Relaxed structures from a DFT study of Mo on Te's site beside a vacancy of Te in the same plane in free-standing monolayer 2H-MoTe2

They can include metastable forms and reference structures, such as a clean host or a free molecule. Learned potentials proposed many of the starting structures, and made any amorphous part.

A slab (Mo37Te70, charge +1, net moment 1 μB), relaxed in r2SCAN+rVV10:
107
Lattice="21.2375 0 0 -10.6187 18.3922 0 0 0 20" pbc="T T F"
Te -1.827 5.283 7.916
Te -8.75 17.273 8.24
Te 17.726 2.052 8.345
Te 1.709 5.097 8.304
Te 15.91 5.164 8.327
Te -3.581 8.221 8.293
Te 0.028 8.191 8.289
Te 8.78 17.266 8.278
Te 3.424 2.086 8.373
Te 14.175 2.076 8.429
Te 5.293 5.1 8.388
Te 12.366 5.119 8.449
Te 3.541 8.184 8.358
Te 14.135 8.183 8.422
Te -5.305 11.243 8.422
Te -1.756 11.265 8.395
Te 1.789 11.259 8.426
Te -7.039 14.26 8.407
Te -3.522 14.321 8.435
Te 5.325 17.374 8.438
Te -0.165 1.95 8.452
Te 7.033 2.069 8.462
Te 10.603 2.063 8.467
Te 8.826 5.113 8.465
Te 7.059 8.159 8.473
Te 10.596 8.166 8.468
Te 5.31 11.237 8.46
Te 8.832 11.218 8.462
Te 12.379 11.223 8.451
Te 0.017 14.332 8.451
Te 3.555 14.317 8.465
Te 7.082 14.278 8.48
Te 10.62 14.278 8.453
Te -5.321 17.397 8.453
Te -1.768 17.396 8.456
Te 1.788 17.398 8.474
Mo -1.806 3.56 9.944
Mo -0.214 5.985 9.932
Mo -3.419 6.128 9.989
Mo 10.65 18.092 10.025
Mo 1.518 3.101 10.111
Mo 16.022 3.143 10.136
Mo 3.491 6.125 10.1
Mo -1.768 9.131 10.101
Mo 3.423 0.043 10.169
Mo 7.066 0.026 10.244
Mo 14.22 0.043 10.24
Mo 5.188 3.083 10.214
Mo 12.404 3.084 10.243
Mo 7.025 6.102 10.25
Mo 14.184 6.141 10.206
Mo -5.297 9.175 10.192
Mo 1.759 9.156 10.165
Mo 5.261 9.18 10.237
Mo 12.386 9.183 10.248
Mo -7.07 12.245 10.232
Mo 10.608 12.237 10.249
Mo -3.526 12.252 10.212
Mo 0.008 12.255 10.216
Mo -8.796 15.318 10.183
Mo -5.318 15.317 10.221
Mo -1.764 15.343 10.243
Mo 8.862 15.376 10.23
Mo 7.155 18.362 10.198
Mo 10.62 0.023 10.259
Mo 8.817 3.082 10.26
Mo 10.604 6.128 10.263
Mo 8.834 9.188 10.268
Mo 7.078 12.238 10.273
Mo 3.545 12.261 10.252
Mo 1.79 15.34 10.257
Mo 5.327 15.352 10.259
Mo -0.726 1.71 11.27
Te -0.027 7.943 11.823
Te 3.275 2.137 11.935
Te 17.886 2.166 11.895
Te 16.114 5.168 11.894
Te -3.456 8.07 11.908
Te 6.986 2.076 12.023
Te 10.618 2.07 12.045
Te 14.259 2.123 11.987
Te 5.154 5.104 12.003
Te 12.424 5.123 12.033
Te 3.458 8.087 11.984
Te 7.03 8.153 12.037
Te 14.19 8.167 12.017
Te -1.757 11.149 11.962
Te -5.279 11.206 12.006
Te 1.75 11.181 12.002
Te 12.4 11.23 12.039
Te -7.068 14.295 12.022
Te -3.538 14.298 12.018
Te 0.004 14.294 12.028
Te 7.106 14.316 12.039
Te 10.655 14.316 11.993
Te -8.875 17.375 11.989
Te -5.386 17.413 11.975
Te -1.784 17.388 12.044
Te 1.806 17.408 12.033
Te 5.366 17.419 12.035
Te -0.035 4.284 12.084
Te 8.808 5.114 12.056
Te 10.615 8.168 12.058
Te 5.285 11.21 12.053
Te 8.848 11.227 12.071
Te 3.554 14.309 12.051
Te 8.908 17.449 12.062

A slab (Mo37Te70, charge +1, net moment 3 μB), relaxed in r2SCAN+rVV10:
107
Lattice="21.2375 0 0 -10.6187 18.3922 0 0 0 20" pbc="T T F"
Te -1.821 5.289 7.92
Te 1.765 5.11 8.182
Te 15.865 5.118 8.238
Te -3.563 8.257 8.24
Te -8.756 17.29 8.205
Te 8.765 17.27 8.229
Te 3.423 2.09 8.348
Te 17.738 2.06 8.339
Te 5.328 5.083 8.314
Te 0.02 8.171 8.281
Te 3.549 8.199 8.284
Te 7.045 2.056 8.417
Te 10.606 2.05 8.428
Te 14.178 2.06 8.402
Te 8.842 5.102 8.412
Te 12.366 5.105 8.405
Te 7.066 8.158 8.416
Te 10.6 8.161 8.414
Te 14.14 8.176 8.376
Te 5.309 11.237 8.421
Te 8.834 11.22 8.417
Te 12.385 11.226 8.408
Te -5.307 11.26 8.377
Te -1.757 11.271 8.361
Te 1.781 11.251 8.397
Te -7.042 14.272 8.375
Te -3.527 14.327 8.41
Te 0.012 14.329 8.425
Te 3.55 14.314 8.435
Te 7.078 14.279 8.442
Te 10.62 14.286 8.419
Te -5.332 17.405 8.437
Te -1.77 17.39 8.428
Te 1.784 17.39 8.447
Te 5.321 17.372 8.405
Te -0.142 1.979 8.474
Mo -0.105 5.889 9.888
Mo 17.701 6.12 9.903
Mo -1.787 3.585 9.962
Mo 3.531 6.135 10.011
Mo 10.629 18.057 9.99
Mo 16.018 3.143 10.108
Mo 1.56 3.211 10.084
Mo 1.778 9.136 10.125
Mo -5.294 9.191 10.136
Mo -1.761 9.158 10.082
Mo 7.067 0.03 10.216
Mo 10.617 0.019 10.23
Mo 14.218 0.028 10.213
Mo 3.403 0.06 10.151
Mo 5.2 3.075 10.163
Mo 8.821 3.078 10.217
Mo 12.398 3.075 10.205
Mo 7.041 6.096 10.189
Mo 10.608 6.125 10.214
Mo 14.196 6.117 10.152
Mo 5.263 9.166 10.184
Mo 8.839 9.184 10.215
Mo 12.384 9.179 10.196
Mo 7.081 12.237 10.23
Mo 10.611 12.236 10.205
Mo -7.07 12.254 10.194
Mo -3.531 12.254 10.18
Mo 0 12.253 10.19
Mo 3.544 12.254 10.215
Mo -8.798 15.336 10.152
Mo -5.326 15.321 10.196
Mo -1.768 15.343 10.219
Mo 1.786 15.334 10.23
Mo 5.327 15.351 10.226
Mo 8.857 15.384 10.191
Mo 7.153 18.349 10.171
Mo -0.724 1.683 11.237
Te -0.018 7.906 11.77
Te -3.474 8.055 11.84
Te 3.284 2.169 11.91
Te 17.892 2.152 11.878
Te 5.165 5.111 11.936
Te 16.101 5.156 11.884
Te 3.464 8.062 11.934
Te -1.762 11.16 11.944
Te 10.651 14.315 11.95
Te -5.393 17.422 11.945
Te 6.991 2.082 11.987
Te 10.616 2.069 12.011
Te 14.254 2.115 11.952
Te 8.813 5.114 12.008
Te 12.43 5.123 11.984
Te 7.036 8.144 11.981
Te 10.618 8.164 12.009
Te 14.197 8.159 11.953
Te -5.285 11.202 11.969
Te 1.751 11.164 11.962
Te 5.289 11.194 12.006
Te 8.851 11.219 12.024
Te 12.401 11.222 11.994
Te -7.076 14.298 11.992
Te -3.546 14.296 11.99
Te 0.001 14.289 12.005
Te 3.554 14.299 12.018
Te 7.105 14.31 12.002
Te -8.889 17.382 11.968
Te -1.787 17.388 12.019
Te 1.801 17.402 12.007
Te 5.362 17.41 12.011
Te 8.902 17.445 12.045
Te -0.039 4.256 12.08

A slab (Mo37Te70, charge +1, net moment 1 μB), relaxed in r2SCAN+rVV10:
107
Lattice="21.2375 0 0 -10.6187 18.3922 0 0 0 20" pbc="T T F"
Te 0.056 1.976 7.884
Te -1.82 5.149 8.073
Te 17.671 2.036 8.233
Te 3.611 1.994 8.279
Te 1.699 5.146 8.278
Te 15.912 5.135 8.35
Te -3.578 8.214 8.309
Te 0.006 8.175 8.34
Te -8.809 17.334 8.337
Te 14.126 8.18 8.444
Te -5.321 11.248 8.428
Te -1.752 11.26 8.418
Te -7.068 14.288 8.429
Te -3.508 14.301 8.435
Te 10.605 14.29 8.439
Te -5.237 17.337 8.377
Te 8.855 17.384 8.372
Te 7.099 2.053 8.452
Te 10.633 2.061 8.487
Te 14.181 2.07 8.461
Te 5.255 5.123 8.471
Te 8.819 5.12 8.511
Te 12.364 5.12 8.471
Te 3.525 8.119 8.507
Te 7.051 8.163 8.522
Te 10.586 8.173 8.503
Te 1.794 11.224 8.474
Te 5.311 11.214 8.527
Te 8.829 11.225 8.514
Te 12.365 11.236 8.472
Te 0.039 14.31 8.468
Te 3.569 14.299 8.508
Te 7.094 14.303 8.5
Te -1.724 17.376 8.461
Te 1.801 17.381 8.479
Te 5.327 17.376 8.451
Mo -1.498 3.038 9.791
Mo 1.596 2.948 9.91
Mo 0.046 0.251 10.031
Mo -0.21 6.029 9.994
Mo -3.437 6.143 10.008
Mo -1.783 9.143 10.137
Mo -7.055 18.369 10.112
Mo 17.775 0.098 10.155
Mo 5.249 3.054 10.196
Mo 16.065 3.112 10.154
Mo 3.387 6.011 10.237
Mo 14.182 6.131 10.222
Mo 1.723 9.139 10.237
Mo -5.295 9.181 10.198
Mo -3.538 12.249 10.22
Mo 0.012 12.246 10.246
Mo 14.157 12.259 10.241
Mo -5.296 15.33 10.212
Mo -1.751 15.322 10.248
Mo 12.376 15.34 10.192
Mo 8.899 15.391 10.236
Mo -3.537 18.386 10.225
Mo 10.649 0.013 10.272
Mo 14.208 0.028 10.254
Mo 8.842 3.064 10.281
Mo 12.418 3.091 10.269
Mo 7.018 6.115 10.304
Mo 10.612 6.134 10.296
Mo 5.28 9.158 10.319
Mo 8.828 9.184 10.317
Mo 12.379 9.198 10.272
Mo 3.54 12.243 10.301
Mo 7.083 12.266 10.313
Mo 10.612 12.277 10.278
Mo 1.794 15.339 10.281
Mo 5.349 15.362 10.282
Mo -0.121 2.32 11.609
Te 18.072 2.267 11.845
Te 3.339 2.032 11.851
Te 1.278 4.841 11.912
Te 16.112 5.15 11.917
Te -0.106 7.99 11.913
Te -3.482 8.071 11.935
Te -8.887 17.488 11.885
Te 8.967 17.58 11.938
Te 7.015 2.037 12.022
Te 14.293 2.11 11.999
Te 5.185 5.046 12.043
Te 3.441 8.065 12.046
Te 14.195 8.167 12.025
Te -5.294 11.212 12.015
Te -1.775 11.166 11.985
Te -7.084 14.335 12.006
Te -3.539 14.292 12.02
Te 10.643 14.359 12.044
Te -5.335 17.382 11.987
Te -1.767 17.374 12.039
Te 5.417 17.467 12.017
Te 10.644 2.057 12.067
Te 8.824 5.098 12.083
Te 12.438 5.124 12.063
Te 7.046 8.146 12.116
Te 10.627 8.173 12.094
Te 1.739 11.179 12.056
Te 5.298 11.225 12.104
Te 8.857 11.249 12.099
Te 12.4 11.251 12.06
Te 0.008 14.29 12.05
Te 3.568 14.321 12.075
Te 7.136 14.368 12.066
Te 1.818 17.4 12.063

A slab (Mo37Te70, charge +1, net moment 1 μB), relaxed in r2SCAN+rVV10:
107
Lattice="21.2375 0 0 -10.6187 18.3922 0 0 0 20" pbc="T T F"
Te -1.781 5.271 7.871
Te 17.561 1.979 8.066
Te 3.656 1.989 8.241
Te 1.752 5.148 8.209
Te -0.077 2.105 8.348
Te 15.862 5.146 8.306
Te -3.592 8.195 8.307
Te 0.026 8.179 8.347
Te -8.815 17.339 8.334
Te 7.128 2.043 8.428
Te 14.117 2.058 8.413
Te 12.335 5.128 8.443
Te 14.104 8.202 8.416
Te -5.323 11.255 8.425
Te -1.755 11.253 8.41
Te -7.071 14.287 8.436
Te -3.512 14.297 8.44
Te -5.259 17.343 8.423
Te 8.872 17.376 8.382
Te 10.62 2.048 8.474
Te 5.267 5.123 8.485
Te 8.813 5.126 8.499
Te 3.538 8.121 8.507
Te 7.047 8.176 8.522
Te 10.57 8.188 8.505
Te 1.797 11.224 8.483
Te 8.82 11.237 8.524
Te 12.356 11.249 8.478
Te 0.04 14.3 8.484
Te 3.571 14.299 8.519
Te 7.086 14.3 8.513
Te 10.602 14.305 8.485
Te -1.726 17.362 8.456
Te 1.802 17.368 8.475
Te 5.356 17.381 8.506
Te 5.307 11.22 8.551
Mo 19.063 3.388 9.695
Mo -3.428 6.031 9.945
Mo -0.163 5.973 9.944
Mo 1.889 3.107 9.957
Mo 0.037 0.031 10.119
Mo 3.524 0.016 10.138
Mo 16.019 3.084 10.086
Mo -1.792 9.133 10.121
Mo 7.107 0.007 10.228
Mo 14.191 0.056 10.248
Mo 17.837 0.195 10.168
Mo 5.3 3.025 10.187
Mo 12.402 3.096 10.246
Mo 3.368 6.015 10.236
Mo 14.155 6.148 10.186
Mo 1.741 9.133 10.24
Mo 15.916 9.178 10.18
Mo -3.531 12.239 10.221
Mo 14.156 12.26 10.248
Mo -5.299 15.307 10.226
Mo -8.83 15.354 10.216
Mo 10.649 0.001 10.266
Mo 8.844 3.066 10.269
Mo 7.032 6.13 10.303
Mo 10.602 6.136 10.284
Mo 5.279 9.153 10.332
Mo 8.814 9.196 10.324
Mo 12.374 9.202 10.267
Mo 0.005 12.225 10.254
Mo 3.529 12.25 10.319
Mo 7.082 12.275 10.334
Mo 10.604 12.269 10.294
Mo -1.756 15.319 10.254
Mo 1.802 15.339 10.29
Mo 5.35 15.344 10.308
Mo 8.855 15.401 10.267
Mo -0.337 2.451 11.028
Te 3.445 2.051 11.914
Te 17.973 2.323 11.943
Te 16.084 5.127 11.862
Te -0.116 7.938 11.87
Te -3.496 8 11.869
Te 7.049 2.037 12.032
Te 14.271 2.132 11.983
Te 1.269 4.824 11.968
Te 5.193 5.043 12.02
Te 12.432 5.13 12.042
Te 14.186 8.162 12.015
Te -1.782 11.136 11.987
Te -5.29 11.195 12.012
Te -7.075 14.318 12.03
Te -3.535 14.278 12.029
Te 0.006 14.28 12.05
Te 10.642 14.36 12.044
Te -5.332 17.387 11.974
Te -1.761 17.369 12.044
Te -8.85 17.459 11.97
Te 5.434 17.506 11.992
Te 8.931 17.554 12.006
Te 10.644 2.057 12.051
Te 8.828 5.099 12.078
Te 3.44 8.057 12.059
Te 7.045 8.146 12.129
Te 10.621 8.174 12.087
Te 1.73 11.165 12.067
Te 5.29 11.223 12.116
Te 8.853 11.249 12.119
Te 12.401 11.246 12.067
Te 3.56 14.323 12.1
Te 7.119 14.361 12.107
Te 1.821 17.406 12.063

A slab (Mo37Te70, charge +2), relaxed in HSE06:
107
Lattice="21.0747 0 0 -10.5374 18.2512 0 0 0 20" pbc="T T F"
Te -1.821 5.24 7.931
Te -8.69 17.136 8.225
Te 3.404 2.056 8.343
Te 1.695 5.063 8.299
Te 15.788 5.123 8.324
Te 0.014 8.13 8.268
Te -3.562 8.161 8.29
Te 8.716 17.14 8.271
Te 17.606 2.04 8.365
Te 14.072 2.064 8.425
Te 5.223 5.085 8.407
Te 12.266 5.081 8.444
Te 3.525 8.076 8.384
Te 14.017 8.119 8.407
Te 12.274 11.134 8.439
Te -5.274 11.158 8.399
Te -1.749 11.187 8.366
Te 1.779 11.151 8.428
Te -6.991 14.149 8.386
Te -3.496 14.211 8.413
Te 0.021 14.22 8.43
Te 10.535 14.164 8.436
Te 5.294 17.245 8.431
Te -5.282 17.257 8.43
Te -1.753 17.265 8.434
Te -0.156 1.94 8.483
Te 6.97 2.062 8.455
Te 10.518 2.052 8.456
Te 8.745 5.08 8.462
Te 7 8.094 8.475
Te 10.507 8.103 8.458
Te 5.269 11.137 8.457
Te 8.758 11.127 8.456
Te 3.536 14.201 8.457
Te 7.035 14.17 8.484
Te 1.78 17.266 8.466
Mo -0.215 5.968 9.92
Mo -1.776 3.548 9.956
Mo -3.4 6.083 9.988
Mo 10.573 17.938 10.019
Mo 3.399 0.04 10.148
Mo 1.574 3.067 10.094
Mo 15.901 3.122 10.135
Mo 3.421 6.038 10.135
Mo -1.752 9.083 10.081
Mo 7.005 0.021 10.216
Mo 10.534 0.025 10.237
Mo 14.121 0.045 10.228
Mo 5.114 3.063 10.195
Mo 8.743 3.064 10.246
Mo 12.306 3.059 10.229
Mo 14.075 6.099 10.192
Mo 1.744 9.039 10.151
Mo 5.224 9.1 10.243
Mo 12.285 9.11 10.23
Mo 15.803 9.113 10.171
Mo 10.519 12.147 10.233
Mo -3.504 12.156 10.183
Mo -0.005 12.157 10.19
Mo 3.524 12.158 10.239
Mo 14.054 12.153 10.207
Mo -8.737 15.192 10.162
Mo -5.283 15.198 10.192
Mo -1.75 15.227 10.214
Mo 1.778 15.216 10.236
Mo 5.288 15.242 10.248
Mo 8.817 15.266 10.217
Mo 7.11 18.211 10.199
Mo 6.962 6.059 10.254
Mo 10.514 6.085 10.25
Mo 8.763 9.115 10.26
Mo 7.021 12.135 10.263
Mo -0.704 1.674 11.288
Te -0.059 7.897 11.816
Te 3.262 2.089 11.935
Te 17.756 2.15 11.883
Te 15.981 5.134 11.881
Te -3.44 8.03 11.877
Te -1.752 11.079 11.939
Te -5.342 17.269 11.944
Te 6.92 2.057 11.99
Te 10.531 2.05 12.022
Te 14.145 2.105 11.972
Te 5.116 5.049 11.995
Te 8.743 5.071 12.044
Te 12.325 5.086 12.01
Te 3.427 8.02 11.973
Te 6.984 8.093 12.038
Te 10.534 8.105 12.041
Te 14.074 8.11 11.997
Te -5.245 11.127 11.977
Te 1.729 11.079 11.965
Te 5.243 11.128 12.046
Te 12.302 11.144 12.012
Te -7.013 14.183 11.993
Te -3.513 14.188 11.981
Te 0.001 14.181 11.997
Te 3.525 14.197 12.029
Te 7.059 14.21 12.014
Te 10.58 14.204 11.978
Te -8.799 17.228 11.97
Te -1.774 17.252 12.012
Te 1.79 17.272 12.004
Te 5.323 17.286 12.026
Te 0.009 4.256 12.054
Te 8.781 11.141 12.055
Te 8.845 17.32 12.069

A slab (Mo37Te70, charge +2), relaxed in HSE06:
107
Lattice="21.0747 0 0 -10.5374 18.2512 0 0 0 20" pbc="T T F"
Te 0.005 2.007 7.92
Te -1.79 5.119 8.007
Te 17.558 2.015 8.223
Te 1.702 5.128 8.223
Te 3.538 1.998 8.293
Te 15.811 5.107 8.319
Te -3.55 8.11 8.301
Te 0.016 8.117 8.303
Te -8.755 17.212 8.316
Te 7.026 2.048 8.435
Te 12.277 5.082 8.45
Te 14.014 8.108 8.414
Te 12.267 11.143 8.441
Te -5.282 11.153 8.392
Te -1.744 11.175 8.38
Te 1.781 11.153 8.431
Te -7.02 14.181 8.406
Te -3.489 14.197 8.405
Te 0.032 14.208 8.437
Te 10.516 14.178 8.408
Te -5.212 17.219 8.36
Te 5.275 17.239 8.428
Te -1.722 17.254 8.443
Te 8.771 17.256 8.38
Te 10.549 2.052 8.466
Te 14.088 2.061 8.458
Te 5.207 5.088 8.46
Te 8.75 5.082 8.492
Te 3.506 8.064 8.474
Te 7.001 8.1 8.488
Te 10.503 8.107 8.47
Te 5.27 11.13 8.493
Te 8.759 11.136 8.483
Te 3.537 14.197 8.482
Te 7.033 14.192 8.471
Te 1.783 17.257 8.457
Mo -1.571 3.105 9.796
Mo 1.527 3 9.908
Mo -0.173 5.959 9.939
Mo 0.037 0.262 10.042
Mo -3.388 6.014 9.988
Mo 17.608 0.098 10.148
Mo 15.997 3.115 10.121
Mo -1.767 9.067 10.089
Mo -7.028 18.223 10.096
Mo 7.011 0.006 10.202
Mo 10.565 0.022 10.245
Mo 14.107 0.02 10.233
Mo 5.196 3.041 10.182
Mo 12.324 3.074 10.244
Mo 3.341 5.978 10.211
Mo 14.096 6.079 10.196
Mo 1.72 9.085 10.189
Mo 12.28 9.119 10.235
Mo 15.81 9.101 10.16
Mo -3.515 12.152 10.179
Mo 0.009 12.153 10.203
Mo 10.529 12.181 10.24
Mo 14.047 12.156 10.201
Mo -5.261 15.22 10.18
Mo -1.745 15.206 10.214
Mo 1.773 15.227 10.247
Mo 12.263 15.224 10.159
Mo 8.824 15.259 10.211
Mo 8.767 3.042 10.255
Mo 6.961 6.079 10.275
Mo 10.536 6.091 10.265
Mo 5.246 9.088 10.281
Mo 8.76 9.111 10.281
Mo 3.51 12.151 10.261
Mo 7.025 12.171 10.275
Mo 5.308 15.248 10.254
Mo -0.144 2.238 11.577
Te 3.282 2.03 11.822
Te -0.093 7.932 11.842
Te 17.927 2.231 11.863
Te 1.259 4.841 11.904
Te 16.002 5.104 11.905
Te -3.453 7.991 11.865
Te -1.764 11.075 11.935
Te -8.822 17.332 11.87
Te 8.871 17.411 11.917
Te 6.953 2.028 11.997
Te 10.559 2.047 12.036
Te 14.205 2.107 11.952
Te 5.138 5.024 12.01
Te 8.756 5.065 12.046
Te 12.348 5.089 12.028
Te 3.416 8.025 12.005
Te 14.084 8.104 11.989
Te -5.253 11.12 11.97
Te 1.722 11.101 12.01
Te 12.304 11.159 12.015
Te -7.036 14.218 11.958
Te -3.518 14.179 11.977
Te 0 14.179 12.007
Te 3.532 14.209 12.033
Te 7.073 14.245 12.033
Te 10.558 14.234 12.01
Te -5.303 17.249 11.959
Te -1.761 17.243 11.999
Te 1.796 17.268 12.03
Te 5.353 17.318 12.006
Te 6.993 8.09 12.08
Te 10.543 8.112 12.057
Te 5.254 11.14 12.06
Te 8.788 11.16 12.055

A slab (Mo37Te70, charge +2, net moment 2 μB), relaxed in HSE06:
107
Lattice="21.0747 0 0 -10.5374 18.2512 0 0 0 20" pbc="T T F"
Te -1.821 5.235 7.928
Te 8.695 17.132 8.236
Te -8.695 17.152 8.217
Te 1.699 5.067 8.262
Te 15.781 5.114 8.311
Te 0.029 8.114 8.287
Te 3.51 8.143 8.327
Te -3.561 8.155 8.269
Te 6.988 2.043 8.443
Te 10.522 2.042 8.45
Te 17.597 2.032 8.355
Te 3.398 2.074 8.38
Te 14.067 2.06 8.416
Te 5.269 5.043 8.356
Te 8.766 5.068 8.438
Te 12.272 5.075 8.428
Te 7.007 8.096 8.441
Te 10.516 8.101 8.44
Te 14.026 8.119 8.407
Te 8.764 11.132 8.434
Te 12.282 11.136 8.427
Te -5.273 11.159 8.405
Te -1.749 11.164 8.397
Te 1.77 11.175 8.41
Te 5.268 11.154 8.434
Te -6.996 14.159 8.402
Te -3.504 14.211 8.424
Te 0.009 14.22 8.437
Te 3.525 14.208 8.45
Te 10.54 14.166 8.422
Te 5.279 17.243 8.41
Te -1.759 17.258 8.447
Te -0.155 1.947 8.497
Te 7.03 14.173 8.462
Te -5.295 17.271 8.458
Te 1.771 17.264 8.461
Mo -0.214 5.917 9.92
Mo -1.8 3.545 9.963
Mo -3.414 6.095 9.971
Mo 10.542 17.897 10
Mo 1.533 3.137 10.118
Mo 15.899 3.114 10.125
Mo 3.488 6.096 10.058
Mo -1.761 9.023 10.088
Mo 7.011 0.029 10.231
Mo 10.537 0.022 10.24
Mo 14.117 0.039 10.219
Mo 3.366 0.05 10.166
Mo 5.16 3.042 10.196
Mo 8.75 3.058 10.236
Mo 12.306 3.058 10.22
Mo 6.979 6.056 10.212
Mo 10.525 6.081 10.233
Mo 14.075 6.09 10.182
Mo -5.254 9.106 10.17
Mo 1.738 9.09 10.151
Mo 5.224 9.11 10.203
Mo 8.766 9.117 10.232
Mo 12.285 9.115 10.219
Mo 7.024 12.143 10.24
Mo 10.526 12.15 10.218
Mo 14.048 12.149 10.21
Mo -3.515 12.157 10.195
Mo 0.011 12.161 10.199
Mo 3.52 12.162 10.226
Mo -8.758 15.216 10.164
Mo -5.286 15.202 10.207
Mo -1.758 15.22 10.227
Mo 1.77 15.22 10.236
Mo 5.288 15.248 10.231
Mo 8.818 15.265 10.197
Mo 7.098 18.193 10.182
Mo -0.718 1.639 11.261
Te -0.021 7.871 11.812
Te 3.269 2.132 11.932
Te 17.742 2.122 11.882
Te 15.98 5.125 11.871
Te -3.442 8.004 11.895
Te -1.75 11.053 11.928
Te 6.946 2.059 12.006
Te 10.535 2.054 12.018
Te 14.142 2.102 11.962
Te 5.131 5.072 11.964
Te 8.743 5.078 12.021
Te 12.325 5.085 12.002
Te 3.44 8.035 11.954
Te 6.979 8.088 11.996
Te 10.529 8.105 12.021
Te 14.074 8.106 11.983
Te -5.251 11.12 11.983
Te 1.739 11.103 11.981
Te 5.25 11.121 12.018
Te 8.778 11.137 12.032
Te 12.295 11.14 12.009
Te -7.03 14.19 11.991
Te -3.52 14.185 11.998
Te 0 14.183 12.007
Te 3.529 14.199 12.017
Te 7.057 14.209 11.995
Te 10.569 14.201 11.969
Te -8.832 17.248 11.984
Te -5.355 17.283 11.952
Te -1.771 17.251 12.022
Te 1.791 17.272 12.005
Te 5.316 17.28 12.018
Te -0.046 4.229 12.072
Te 8.826 17.309 12.062

A slab (Mo37Te70, charge +2), relaxed in HSE06:
107
Lattice="21.0747 0 0 -10.5374 18.2512 0 0 0 20" pbc="T T F"
Te -1.835 5.233 7.924
Te 1.686 5.084 8.239
Te -8.694 17.149 8.224
Te 8.704 17.141 8.235
Te 15.777 5.115 8.31
Te 0.022 8.119 8.277
Te -3.565 8.157 8.272
Te 10.521 2.046 8.448
Te 17.607 2.032 8.36
Te 3.404 2.059 8.358
Te 6.982 2.052 8.446
Te 14.069 2.062 8.416
Te 5.245 5.065 8.363
Te 8.755 5.074 8.447
Te 12.267 5.078 8.434
Te 3.508 8.11 8.363
Te 10.515 8.101 8.444
Te 14.023 8.119 8.411
Te 8.763 11.129 8.445
Te 12.281 11.135 8.437
Te -5.272 11.159 8.406
Te -1.748 11.169 8.395
Te 1.772 11.172 8.408
Te 5.268 11.15 8.433
Te -6.996 14.156 8.406
Te -3.504 14.21 8.425
Te 0.011 14.22 8.436
Te 10.542 14.166 8.425
Te 5.283 17.244 8.414
Te -1.759 17.259 8.442
Te -0.131 1.964 8.536
Te 7.008 8.095 8.451
Te 3.527 14.207 8.451
Te 7.036 14.175 8.475
Te -5.292 17.264 8.45
Te 1.773 17.265 8.462
Mo -0.226 5.926 9.914
Mo -1.796 3.553 9.964
Mo -3.419 6.091 9.97
Mo 10.548 17.89 10.008
Mo 15.902 3.115 10.124
Mo 1.621 3.172 10.105
Mo 3.449 6.019 10.081
Mo -1.762 9.034 10.085
Mo 1.731 9.088 10.147
Mo 7.006 0.026 10.225
Mo 10.534 0.025 10.237
Mo 14.12 0.042 10.219
Mo 3.378 0.051 10.165
Mo 5.134 3.055 10.188
Mo 8.75 3.061 10.237
Mo 12.305 3.058 10.221
Mo 6.961 6.053 10.224
Mo 10.518 6.085 10.239
Mo 14.073 6.089 10.185
Mo -5.258 9.108 10.173
Mo 5.236 9.114 10.21
Mo 8.771 9.111 10.242
Mo 12.282 9.111 10.226
Mo 7.019 12.137 10.246
Mo 14.052 12.149 10.215
Mo -3.514 12.157 10.196
Mo 0.011 12.161 10.198
Mo 3.522 12.16 10.227
Mo 10.523 12.155 10.226
Mo -8.759 15.211 10.171
Mo -5.286 15.204 10.208
Mo -1.756 15.222 10.225
Mo 1.771 15.219 10.235
Mo 5.286 15.252 10.235
Mo 8.832 15.277 10.201
Mo 7.105 18.191 10.186
Mo -0.717 1.633 11.276
Te -0.026 7.871 11.808
Te 3.284 2.129 11.942
Te 17.748 2.127 11.883
Te 15.982 5.125 11.873
Te -3.439 8.007 11.892
Te 3.44 8.015 11.93
Te -1.748 11.055 11.929
Te 6.933 2.064 11.993
Te 10.533 2.054 12.019
Te 14.145 2.105 11.962
Te 5.113 5.055 11.984
Te 8.735 5.076 12.025
Te 12.322 5.083 12.004
Te 6.979 8.089 12.007
Te 10.531 8.102 12.033
Te 14.075 8.104 11.989
Te -5.247 11.119 11.987
Te 1.739 11.098 11.979
Te 5.245 11.123 12.028
Te 8.776 11.136 12.038
Te 12.296 11.14 12.013
Te -7.026 14.189 11.996
Te -3.516 14.186 11.996
Te 0.001 14.183 12.005
Te 3.528 14.198 12.018
Te 7.06 14.212 11.993
Te 10.57 14.204 11.98
Te -8.824 17.249 11.989
Te -5.349 17.281 11.954
Te -1.772 17.254 12.018
Te 1.79 17.273 12.002
Te 5.316 17.282 12.021
Te -0.032 4.22 12.059
Te 8.828 17.317 12.076
